Relaxed point defects in Nb2Ti3Sn3 (P63/mcm)

Each is one defect in a periodic cell, named by the atoms that it adds and removes. Nearby atoms may have rearranged, and its site needn't be the most stable one. Unless it was free, the lattice is the bulk crystal's, which may come from another functional.

One interstitial He atom (HeNb4Sn6Ti6), relaxed in LDA with the lattice free:
17
Lattice="0.0011 0 -5.4445 -3.9679 -7.0449 0.0009 -7.9357 0 0.0018" pbc="T T T"
Ti -5.058 -5.142 -4.135
Sn -10.406 -4.413 -4.133
Sn -6.438 -2.662 -4.133
Ti -1.09 -1.934 -4.136
Ti -5.855 -0.015 -4.137
Sn -2.994 -0.015 -4.132
Nb -7.913 -4.727 -2.773
Nb -3.945 -2.349 -2.774
Ti -10.742 -5.096 -1.41
Sn -5.421 -4.411 -1.412
Sn -9.389 -2.665 -1.411
Ti -6.774 -1.98 -1.411
Sn -4.912 -0.015 -1.413
Ti -2.043 -0.015 -1.407
He -0.206 -0.015 -1.422
Nb -7.913 -4.728 -0.049
Nb -3.946 -2.348 -0.05
